Relaxed structures from a DFT study of Al substituting for Si at the Σ5 (210)[001] symmetric tilt grain boundary in fluorite NiSi2

They can include metastable forms and reference structures, such as a clean host or a free molecule. Learned potentials proposed many of the starting structures, and made any amorphous part.

A slab (AlNi84Si167), relaxed in r2SCAN with the first 42 atoms held:
252
Lattice="10.7722 0 0 5.3861 12.0437 0 0 0 38.74" pbc="T T F"
Si 4.012 5.509 17.195
Si 6.872 5.541 17.186
Si 9.374 5.605 17.165
Si 12.158 5.59 17.237
Si 12.091 11.531 17.195
Si 6.681 11.626 17.165
Si 9.465 11.612 17.237
Si 14.951 11.562 17.186
Ni 5.518 3.776 17.561
Ni 10.69 3.77 17.592
Ni 7.997 9.792 17.592
Ni 13.597 9.798 17.561
Si 9.658 1.778 18.172
Si 6.965 7.8 18.172
Si 6.601 1.78 18.279
Si 3.908 7.803 18.279
Si 2.777 2.06 18.673
Si 10.856 8.082 18.673
Si 12.164 4.05 19.293
Si 4.039 4.059 19.288
Ni 2.717 5.968 19.281
Si 9.471 10.072 19.293
Si 12.118 10.081 19.288
Ni 10.796 11.989 19.281
Si 9.286 4.133 19.361
Si 6.593 10.155 19.361
Si 6.804 3.947 19.474
Si 14.883 9.969 19.474
Ni 10.624 0.05 19.753
Ni 7.931 6.073 19.753
Si 1.223 1.742 20.458
Si 4.324 1.721 20.476
Ni 6.716 1.801 20.549
Si 9.167 1.834 20.487
Si 12.403 7.743 20.476
Ni 4.023 7.823 20.549
Si 9.302 7.764 20.458
Si 6.474 7.856 20.487
Ni 10.736 3.636 21.116
Ni 8.043 9.658 21.116
Ni 5.267 3.76 21.173
Ni 13.346 9.782 21.173
Si 9.519 1.735 6.508
Si 6.821 7.755 6.506
Si 1.121 2.015 6.764
Si 9.193 8.045 6.769
Ni 8.138 5.952 7.138
Ni 5.447 11.972 7.138
Si 9.699 4.134 7.48
Si 6.626 4.194 7.549
Si 7.009 10.153 7.478
Si 14.703 10.216 7.549
Si 4.105 4.175 7.629
Si 12.182 10.197 7.63
Ni 12.171 4.109 7.699
Ni 9.486 10.135 7.701
Ni 8.038 2.369 8.143
Ni 5.343 8.39 8.143
Ni 2.888 2.253 8.203
Ni 10.966 8.274 8.203
Si 12.22 6.39 8.55
Si 4.141 0.37 8.551
Si 6.698 0.51 8.591
Si 4.004 6.53 8.59
Si 1.443 0.54 8.799
Si 9.41 0.556 8.765
Si 6.716 6.579 8.765
Si 9.522 6.561 8.799
Ni 5.395 4.838 9.514
Ni 10.763 4.781 9.517
Ni 8.07 10.802 9.516
Ni 13.474 10.86 9.513
Si 1.41 3.005 9.842
Si 9.49 9.027 9.843
Si 6.739 3.005 9.9
Si 9.413 2.983 9.895
Si 4.045 9.028 9.9
Si 6.719 9.005 9.894
Si 4.094 2.991 9.952
Si 12.173 9.012 9.952
Ni 5.424 1.168 10.508
Ni 13.503 7.189 10.507
Ni 10.793 1.209 10.558
Ni 8.1 7.231 10.558
Si 4.045 5.433 11.185
Si 6.762 5.442 11.185
Si 9.429 5.426 11.175
Si 12.161 5.428 11.155
Si 6.736 11.447 11.175
Si 9.468 11.45 11.155
Si 12.124 11.455 11.185
Si 14.841 11.463 11.185
Ni 8.086 3.611 11.748
Ni 5.393 9.633 11.747
Ni 2.724 3.62 11.784
Ni 10.803 9.642 11.785
Si 1.363 1.839 12.322
Si 4.072 1.802 12.291
Si 6.749 1.8 12.296
Si 9.444 1.826 12.323
Si 4.056 7.822 12.296
Si 6.751 7.848 12.322
Si 12.152 7.824 12.291
Si 9.442 7.861 12.322
Ni 2.72 0.042 12.957
Ni 8.093 0.035 12.978
Ni 5.4 6.057 12.978
Ni 10.8 6.064 12.958
Si 6.738 4.248 13.523
Si 9.455 4.26 13.518
Si 6.762 10.282 13.517
Si 14.817 10.27 13.523
Si 4.058 4.247 13.581
Si 12.137 4.255 13.565
Si 9.444 10.277 13.565
Si 12.137 10.269 13.581
Ni 5.411 2.418 14.076
Ni 10.778 2.451 14.102
Ni 13.49 8.44 14.076
Ni 8.085 8.473 14.102
Si 1.379 0.691 14.747
Si 9.43 0.666 14.745
Si 6.737 6.687 14.745
Si 9.458 6.713 14.747
Si 6.757 0.646 14.755
Si 4.04 0.672 14.777
Si 4.064 6.668 14.755
Si 12.119 6.694 14.778
Ni 8.098 4.904 15.272
Ni 5.405 10.926 15.271
Ni 2.703 4.897 15.369
Ni 10.782 10.919 15.37
Si 4.08 3.054 15.94
Si 6.773 3.056 15.857
Si 9.422 3.098 15.859
Si 4.08 9.077 15.856
Si 6.729 9.12 15.859
Si 12.159 9.075 15.94
Si 12.106 3.088 15.955
Si 9.413 9.11 15.955
Ni 2.688 1.305 16.555
Ni 8.096 1.273 16.565
Ni 5.403 7.295 16.565
Ni 10.767 7.327 16.555
Si 12.156 5.448 21.506
Si 4.001 5.647 21.487
Si 9.463 11.469 21.508
Si 12.081 11.669 21.487
Si 9.384 5.47 21.587
Si 6.69 11.492 21.585
Si 6.713 5.463 21.667
Si 14.791 11.486 21.665
Ni 2.715 1.214 22.196
Ni 10.795 7.235 22.198
Ni 8.158 1.229 22.423
Ni 5.463 7.249 22.425
Si 1.353 3.009 22.843
Si 6.723 3.005 22.783
Si 9.436 9.032 22.84
Si 14.8 9.025 22.784
Si 4.014 3.031 22.875
Si 9.463 3.027 22.936
Si 6.77 9.047 22.93
Si 12.095 9.052 22.877
Ni 8.107 4.83 23.445
Ni 2.668 4.865 23.361
Ni 5.412 10.853 23.441
Ni 10.752 10.886 23.363
Si 1.389 0.594 24.018
Si 4.039 0.616 24.004
Si 9.47 6.616 24.022
Si 12.113 6.637 24.012
Si 6.735 0.59 24.074
Si 9.472 0.59 24.107
Si 4.04 6.61 24.076
Si 6.781 6.612 24.108
Ni 5.387 2.391 24.639
Ni 13.463 8.411 24.646
Ni 10.847 2.386 24.691
Ni 8.159 8.411 24.682
Si 4.049 4.21 25.188
Si 6.74 4.177 25.233
Si 12.157 4.218 25.221
Si 6.769 10.21 25.238
Si 9.47 10.234 25.222
Si 12.124 10.23 25.195
Si 14.813 10.203 25.225
Si 9.459 4.192 25.253
Ni 10.801 6.001 25.8
Ni 8.114 12.021 25.788
Ni 5.39 5.973 25.863
Ni 13.467 11.999 25.86
Si 4.078 1.761 26.444
Si 6.739 7.784 26.436
Si 1.4 1.753 26.46
Si 6.738 1.776 26.455
Si 9.442 1.753 26.451
Si 4.045 7.794 26.457
Si 9.466 7.776 26.473
Si 12.148 7.785 26.453
Ni 8.094 3.545 27.013
Ni 2.751 3.569 26.99
Ni 5.395 9.579 26.998
Ni 10.823 9.591 27.008
Si 9.418 5.384 27.617
Si 12.168 5.38 27.588
Si 6.737 11.398 27.586
Si 9.473 11.401 27.584
Si 6.746 5.333 27.68
Si 4.062 5.359 27.669
Si 12.151 11.38 27.673
Si 14.834 11.373 27.66
Ni 10.795 1.121 28.183
Ni 5.416 1.153 28.218
Ni 8.054 7.153 28.17
Ni 13.494 7.177 28.224
Si 1.356 2.923 28.797
Si 6.748 8.944 28.848
Si 9.419 8.929 28.833
Si 4.053 2.931 28.877
Si 9.457 2.915 28.856
Si 4.074 8.995 28.948
Si 12.156 8.985 28.877
Si 6.776 2.965 28.972
Ni 10.812 4.725 29.229
Ni 8.101 10.767 29.224
Ni 5.381 4.731 29.403
Ni 13.505 10.782 29.399
Si 4.003 0.479 29.998
Si 6.827 0.522 30.017
Si 12.038 6.521 30.003
Si 4.14 6.555 30.026
Si 9.516 0.486 30.097
Si 6.752 6.523 30.092
Si 1.246 0.381 30.207
Al 9.313 6.437 30.266
Ni 2.6 2.235 30.543
Ni 8.212 2.294 30.633
Ni 5.479 8.371 30.627
Ni 10.738 8.37 30.564
Si 4.037 4.036 31.249
Si 9.636 4.033 31.197
Si 12.069 4.095 31.157
Si 6.904 10.123 31.178
Si 9.359 10.144 31.166
Si 12.191 10.107 31.258
Ni 2.701 5.903 31.622
Ni 10.794 11.936 31.642
Si 6.542 1.879 32.071
Si 3.826 7.901 32.076
Si 4.171 1.785 32.234
Si 12.231 7.785 32.232

A slab (AlNi84Si167), relaxed in r2SCAN with the first 42 atoms held:
252
Lattice="10.7722 0 0 5.3861 12.0437 0 0 0 38.74" pbc="T T F"
Si 4.012 5.509 17.195
Si 6.872 5.541 17.186
Si 9.374 5.605 17.165
Si 12.158 5.59 17.237
Si 12.091 11.531 17.195
Si 6.681 11.626 17.165
Si 9.465 11.612 17.237
Si 14.951 11.562 17.186
Ni 5.518 3.776 17.561
Ni 10.69 3.77 17.592
Ni 7.997 9.792 17.592
Ni 13.597 9.798 17.561
Si 9.658 1.778 18.172
Si 6.965 7.8 18.172
Si 6.601 1.78 18.279
Si 3.908 7.803 18.279
Si 2.777 2.06 18.673
Si 10.856 8.082 18.673
Si 12.164 4.05 19.293
Si 4.039 4.059 19.288
Ni 2.717 5.968 19.281
Si 9.471 10.072 19.293
Si 12.118 10.081 19.288
Ni 10.796 11.989 19.281
Si 9.286 4.133 19.361
Si 6.593 10.155 19.361
Si 6.804 3.947 19.474
Si 14.883 9.969 19.474
Ni 10.624 0.05 19.753
Ni 7.931 6.073 19.753
Si 1.223 1.742 20.458
Si 4.324 1.721 20.476
Ni 6.716 1.801 20.549
Si 9.167 1.834 20.487
Si 12.403 7.743 20.476
Ni 4.023 7.823 20.549
Si 9.302 7.764 20.458
Si 6.474 7.856 20.487
Ni 10.736 3.636 21.116
Ni 8.043 9.658 21.116
Ni 5.267 3.76 21.173
Ni 13.346 9.782 21.173
Si 9.388 1.689 6.464
Si 9.527 7.619 6.489
Si 7.194 8.062 6.735
Si 11.722 2.204 6.815
Ni 10.766 0.042 7.138
Ni 8.086 5.962 7.109
Al 9.687 4.101 7.415
Ni 8.891 9.588 7.482
Si 6.744 10.3 7.53
Si 6.618 4.208 7.561
Si 12.293 10.157 7.576
Si 14.766 10.253 7.578
Si 4.092 4.193 7.65
Ni 12.347 4.231 7.742
Ni 10.966 8.317 8.14
Ni 2.856 2.279 8.189
Ni 7.944 2.322 8.167
Ni 5.379 8.431 8.179
Si 6.623 0.438 8.512
Si 4.125 0.462 8.63
Si 12.205 6.435 8.564
Si 4.017 6.568 8.626
Si 1.432 0.59 8.775
Si 9.363 0.596 8.79
Si 6.705 6.57 8.769
Si 9.499 6.559 8.771
Ni 8.095 10.837 9.446
Ni 5.37 4.849 9.528
Ni 10.768 4.796 9.507
Ni 13.485 10.851 9.52
Si 9.458 9.013 9.747
Si 1.405 3.031 9.847
Si 4.086 2.972 9.948
Si 6.715 3.024 9.914
Si 9.392 2.984 9.887
Si 4.047 9.024 9.928
Si 6.752 9.033 9.928
Si 12.15 9.021 9.924
Ni 5.43 1.181 10.545
Ni 13.48 7.204 10.515
Ni 10.801 1.212 10.561
Ni 8.099 7.229 10.561
Si 6.749 11.446 11.147
Si 9.463 11.453 11.132
Si 4.027 5.447 11.192
Si 6.76 5.444 11.182
Si 9.431 5.429 11.168
Si 12.152 5.435 11.163
Si 12.119 11.452 11.178
Si 14.846 11.463 11.187
Ni 2.723 3.62 11.787
Ni 8.087 3.621 11.755
Ni 5.402 9.637 11.763
Ni 10.777 9.642 11.756
Si 1.36 1.84 12.325
Si 4.07 1.806 12.311
Si 6.754 1.806 12.311
Si 9.442 1.832 12.315
Si 4.051 7.829 12.297
Si 6.756 7.845 12.329
Si 12.132 7.833 12.287
Si 9.439 7.86 12.321
Ni 2.717 0.037 12.945
Ni 8.093 0.035 12.976
Ni 5.398 6.061 12.976
Ni 10.798 6.064 12.966
Si 6.736 4.25 13.525
Si 9.453 4.265 13.522
Si 6.763 10.284 13.521
Si 14.819 10.274 13.528
Si 4.057 4.247 13.582
Si 12.134 4.255 13.568
Si 9.438 10.274 13.556
Si 12.128 10.27 13.562
Ni 5.41 2.423 14.09
Ni 10.772 2.451 14.102
Ni 13.481 8.447 14.07
Ni 8.085 8.472 14.109
Si 1.376 0.689 14.741
Si 9.428 0.662 14.743
Si 6.735 6.689 14.746
Si 9.458 6.713 14.749
Si 6.757 0.647 14.756
Si 4.039 0.67 14.771
Si 4.059 6.672 14.753
Si 12.119 6.697 14.78
Ni 8.095 4.906 15.275
Ni 5.406 10.927 15.278
Ni 2.701 4.898 15.37
Ni 10.782 10.918 15.361
Si 4.079 3.056 15.944
Si 6.774 3.056 15.86
Si 9.419 3.099 15.859
Si 4.076 9.079 15.853
Si 6.729 9.119 15.86
Si 12.157 9.077 15.939
Si 12.104 3.088 15.954
Si 9.414 9.111 15.956
Ni 2.687 1.305 16.55
Ni 8.097 1.272 16.565
Ni 5.399 7.296 16.565
Ni 10.767 7.327 16.557
Si 12.157 5.449 21.507
Si 4.002 5.647 21.488
Si 9.464 11.47 21.507
Si 12.081 11.669 21.488
Si 9.384 5.471 21.585
Si 6.691 11.493 21.585
Si 6.712 5.463 21.666
Si 14.791 11.485 21.666
Ni 2.716 1.215 22.196
Ni 10.795 7.237 22.197
Ni 8.158 1.229 22.425
Ni 5.465 7.25 22.425
Si 1.356 3.011 22.843
Si 6.722 3.005 22.783
Si 9.435 9.033 22.842
Si 14.801 9.027 22.782
Si 4.016 3.033 22.877
Si 9.463 3.027 22.934
Si 6.771 9.048 22.934
Si 12.095 9.054 22.877
Ni 8.105 4.832 23.442
Ni 2.672 4.867 23.364
Ni 5.412 10.854 23.442
Ni 10.752 10.889 23.364
Si 1.389 0.596 24.017
Si 4.038 0.62 24.006
Si 9.468 6.618 24.017
Si 12.117 6.642 24.007
Si 6.737 0.591 24.079
Si 9.473 0.592 24.11
Si 4.044 6.613 24.079
Si 6.78 6.613 24.11
Ni 5.387 2.395 24.643
Ni 13.466 8.416 24.643
Ni 10.851 2.389 24.691
Ni 8.158 8.411 24.691
Si 4.049 4.213 25.195
Si 6.74 4.181 25.232
Si 9.461 4.191 25.241
Si 12.161 4.219 25.221
Si 6.768 10.213 25.241
Si 9.468 10.241 25.221
Si 12.128 10.235 25.195
Si 14.819 10.203 25.232
Ni 10.803 6.004 25.79
Ni 8.111 12.026 25.79
Ni 5.393 5.978 25.87
Ni 13.472 12 25.869
Si 4.073 1.769 26.446
Si 12.152 7.791 26.446
Si 1.395 1.757 26.468
Si 6.737 1.776 26.458
Si 9.444 1.756 26.452
Si 4.044 7.798 26.458
Si 6.751 7.778 26.452
Si 9.474 7.779 26.468
Ni 2.747 3.577 27.004
Ni 8.096 3.551 27.009
Ni 5.403 9.573 27.009
Ni 10.826 9.599 27.004
Si 9.424 5.381 27.587
Si 12.163 5.386 27.581
Si 6.731 11.403 27.587
Si 9.47 11.408 27.581
Si 6.749 5.339 27.678
Si 4.069 5.363 27.679
Si 12.148 11.384 27.679
Si 14.828 11.361 27.678
Ni 10.785 1.12 28.191
Ni 5.41 1.159 28.221
Ni 8.092 7.142 28.192
Ni 13.489 7.181 28.221
Si 1.337 2.936 28.803
Si 9.417 8.958 28.802
Si 4.052 2.944 28.889
Si 9.452 2.913 28.853
Si 6.759 8.935 28.853
Si 12.131 8.965 28.89
Si 6.771 2.967 28.961
Si 4.078 8.989 28.961
Ni 10.788 4.751 29.221
Ni 8.095 10.773 29.221
Ni 5.403 4.742 29.412
Ni 13.482 10.764 29.412
Si 3.986 0.49 29.996
Si 6.826 0.529 30.022
Si 12.065 6.512 29.996
Si 4.133 6.551 30.022
Si 9.499 0.49 30.105
Si 6.806 6.512 30.105
Si 1.239 0.382 30.212
Si 9.318 6.404 30.212
Ni 2.582 2.253 30.55
Ni 10.661 8.275 30.55
Ni 8.194 2.323 30.627
Ni 5.501 8.345 30.627
Si 9.597 4.1 31.18
Si 12.043 4.114 31.161
Si 6.904 10.122 31.18
Si 9.35 10.136 31.161
Si 4.048 4.039 31.254
Si 12.127 10.061 31.254
Ni 2.701 5.903 31.627
Ni 10.78 11.925 31.627
Si 6.529 1.872 32.075
Si 3.836 7.894 32.075
Si 4.156 1.774 32.237
Si 12.235 7.796 32.237

A slab (AlNi84Si167), relaxed in r2SCAN with the first 42 atoms held:
252
Lattice="10.7722 0 0 5.3861 12.0437 0 0 0 38.74" pbc="T T F"
Si 4.012 5.509 17.195
Si 6.872 5.541 17.186
Si 9.374 5.605 17.165
Si 12.158 5.59 17.237
Si 12.091 11.531 17.195
Si 6.681 11.626 17.165
Si 9.465 11.612 17.237
Si 14.951 11.562 17.186
Ni 5.518 3.776 17.561
Ni 10.69 3.77 17.592
Ni 7.997 9.792 17.592
Ni 13.597 9.798 17.561
Si 9.658 1.778 18.172
Si 6.965 7.8 18.172
Si 6.601 1.78 18.279
Si 3.908 7.803 18.279
Si 2.777 2.06 18.673
Si 10.856 8.082 18.673
Si 12.164 4.05 19.293
Si 4.039 4.059 19.288
Ni 2.717 5.968 19.281
Si 9.471 10.072 19.293
Si 12.118 10.081 19.288
Ni 10.796 11.989 19.281
Si 9.286 4.133 19.361
Si 6.593 10.155 19.361
Si 6.804 3.947 19.474
Si 14.883 9.969 19.474
Ni 10.624 0.05 19.753
Ni 7.931 6.073 19.753
Si 1.223 1.742 20.458
Si 4.324 1.721 20.476
Ni 6.716 1.801 20.549
Si 9.167 1.834 20.487
Si 12.403 7.743 20.476
Ni 4.023 7.823 20.549
Si 9.302 7.764 20.458
Si 6.474 7.856 20.487
Ni 10.736 3.636 21.116
Ni 8.043 9.658 21.116
Ni 5.267 3.76 21.173
Ni 13.346 9.782 21.173
Si 9.52 1.738 6.506
Si 6.823 7.758 6.504
Si 1.124 2.018 6.761
Si 9.196 8.046 6.765
Ni 8.14 5.955 7.134
Ni 5.448 11.974 7.134
Si 9.702 4.137 7.476
Si 6.626 4.197 7.546
Si 7.012 10.156 7.475
Si 14.703 10.218 7.546
Si 4.102 4.178 7.628
Si 12.179 10.2 7.629
Ni 12.177 4.111 7.696
Ni 9.491 10.138 7.698
Ni 8.039 2.372 8.14
Ni 5.345 8.394 8.14
Ni 2.889 2.254 8.201
Ni 10.967 8.275 8.201
Si 4.143 0.372 8.549
Si 12.222 6.392 8.547
Si 6.7 0.514 8.589
Si 4.006 6.534 8.588
Si 1.444 0.541 8.796
Si 9.411 0.558 8.762
Si 6.717 6.581 8.763
Si 9.523 6.563 8.796
Ni 5.396 4.84 9.511
Ni 10.765 4.782 9.514
Ni 8.072 10.804 9.513
Ni 13.474 10.863 9.511
Si 1.412 3.007 9.84
Si 9.491 9.029 9.841
Si 6.74 3.008 9.898
Si 9.414 2.985 9.893
Si 4.046 9.03 9.897
Si 6.721 9.007 9.892
Si 4.096 2.993 9.95
Si 12.174 9.014 9.95
Ni 5.425 1.17 10.506
Ni 13.504 7.191 10.505
Ni 10.794 1.21 10.556
Ni 8.101 7.233 10.556
Si 4.046 5.435 11.183
Si 6.763 5.443 11.183
Si 9.43 5.427 11.173
Si 12.163 5.43 11.153
Si 6.738 11.449 11.173
Si 9.47 11.452 11.153
Si 12.125 11.457 11.183
Si 14.841 11.465 11.183
Ni 8.087 3.613 11.746
Ni 5.394 9.635 11.745
Ni 2.725 3.622 11.783
Ni 10.804 9.644 11.784
Si 1.364 1.84 12.321
Si 4.073 1.803 12.29
Si 6.75 1.802 12.295
Si 9.445 1.827 12.321
Si 4.057 7.823 12.294
Si 6.752 7.849 12.321
Si 12.153 7.825 12.29
Si 9.443 7.862 12.321
Ni 2.721 0.043 12.956
Ni 8.094 0.037 12.976
Ni 5.401 6.058 12.976
Ni 10.8 6.065 12.956
Si 6.739 4.249 13.522
Si 9.456 4.261 13.516
Si 6.763 10.283 13.516
Si 14.818 10.271 13.522
Si 4.059 4.248 13.58
Si 12.138 4.256 13.564
Si 9.445 10.278 13.564
Si 12.138 10.27 13.58
Ni 5.411 2.419 14.075
Ni 10.778 2.452 14.102
Ni 13.491 8.441 14.075
Ni 8.085 8.474 14.101
Si 1.38 0.691 14.746
Si 9.431 0.666 14.745
Si 6.737 6.688 14.744
Si 9.459 6.713 14.746
Si 6.758 0.647 14.754
Si 4.04 0.673 14.777
Si 4.065 6.669 14.755
Si 12.12 6.695 14.777
Ni 8.098 4.905 15.271
Ni 5.405 10.926 15.271
Ni 2.703 4.898 15.369
Ni 10.782 10.92 15.369
Si 4.08 3.054 15.939
Si 6.774 3.056 15.856
Si 9.422 3.098 15.858
Si 4.08 9.078 15.856
Si 6.729 9.12 15.858
Si 12.16 9.076 15.939
Si 12.106 3.088 15.955
Si 9.413 9.11 15.955
Ni 2.688 1.305 16.554
Ni 8.096 1.273 16.565
Ni 5.403 7.295 16.565
Ni 10.768 7.327 16.555
Si 12.157 5.448 21.51
Si 4.002 5.647 21.489
Si 9.463 11.471 21.509
Si 12.082 11.668 21.49
Si 9.384 5.471 21.584
Si 6.691 11.494 21.586
Si 6.713 5.463 21.666
Si 14.791 11.485 21.666
Ni 2.715 1.217 22.196
Ni 10.794 7.236 22.196
Ni 8.158 1.228 22.426
Ni 5.465 7.25 22.426
Si 1.354 3.012 22.846
Si 6.722 3.004 22.783
Si 9.435 9.031 22.844
Si 14.803 9.028 22.779
Si 4.015 3.033 22.878
Si 9.465 3.025 22.936
Si 6.771 9.048 22.935
Si 12.092 9.055 22.872
Ni 8.108 4.829 23.439
Ni 2.671 4.867 23.369
Ni 5.412 10.855 23.443
Ni 10.75 10.887 23.366
Si 1.389 0.598 24.017
Si 4.038 0.619 24.005
Si 9.468 6.616 24.018
Si 12.116 6.643 24.01
Si 6.736 0.588 24.079
Si 9.472 0.592 24.113
Si 4.043 6.613 24.08
Si 6.786 6.611 24.108
Ni 5.386 2.391 24.641
Ni 13.464 8.421 24.63
Ni 10.85 2.389 24.696
Ni 8.159 8.409 24.693
Si 4.05 4.211 25.198
Si 6.739 4.177 25.227
Si 9.458 4.192 25.244
Si 12.16 4.221 25.232
Si 6.773 10.215 25.239
Si 9.468 10.239 25.226
Si 12.125 10.231 25.2
Si 14.817 10.203 25.23
Ni 10.802 6.005 25.792
Ni 8.113 12.029 25.787
Ni 5.401 5.973 25.864
Ni 13.468 11.998 25.872
Si 4.074 1.769 26.447
Si 4.057 7.804 26.434
Si 12.153 7.794 26.441
Si 1.396 1.757 26.471
Si 6.731 1.772 26.46
Si 9.439 1.754 26.454
Si 6.751 7.777 26.453
Si 9.477 7.78 26.476
Ni 8.085 3.549 27.007
Ni 2.751 3.575 27.007
Ni 5.408 9.578 27.001
Ni 10.823 9.598 27.014
Si 9.419 5.381 27.587
Si 12.163 5.389 27.596
Si 6.73 11.405 27.579
Si 9.464 11.408 27.586
Si 6.744 5.341 27.685
Si 4.07 5.367 27.679
Si 12.146 11.381 27.688
Si 14.825 11.356 27.679
Ni 10.782 1.113 28.19
Ni 5.406 1.157 28.227
Ni 8.089 7.146 28.195
Ni 13.52 7.201 28.178
Si 1.339 2.93 28.807
Si 9.412 8.963 28.823
Si 4.047 2.947 28.897
Si 9.432 2.89 28.851
Si 6.751 8.935 28.854
Si 12.129 8.959 28.911
Si 6.763 2.97 28.964
Si 4.077 8.992 28.959
Ni 10.761 4.704 29.208
Ni 8.081 10.781 29.221
Ni 5.397 4.747 29.423
Ni 13.481 10.769 29.42
Si 3.98 0.491 30.002
Si 6.814 0.525 30.033
Si 4.101 6.549 30.024
Al 12.071 6.512 30.018
Si 9.493 0.497 30.11
Si 6.809 6.517 30.113
Si 1.228 0.391 30.211
Si 9.339 6.417 30.195
Ni 2.58 2.249 30.56
Ni 8.177 2.318 30.634
Ni 5.492 8.344 30.631
Ni 10.635 8.338 30.6
Si 9.6 4.08 31.169
Si 12.049 4.11 31.158
Si 6.881 10.132 31.171
Si 9.323 10.168 31.178
Si 4.058 4.028 31.277
Si 12.12 10.086 31.266
Ni 10.768 11.945 31.645
Ni 2.751 5.881 31.713
Si 6.502 1.905 32.07
Si 3.84 7.881 32.087
Si 4.135 1.765 32.256
Si 12.257 7.828 32.252
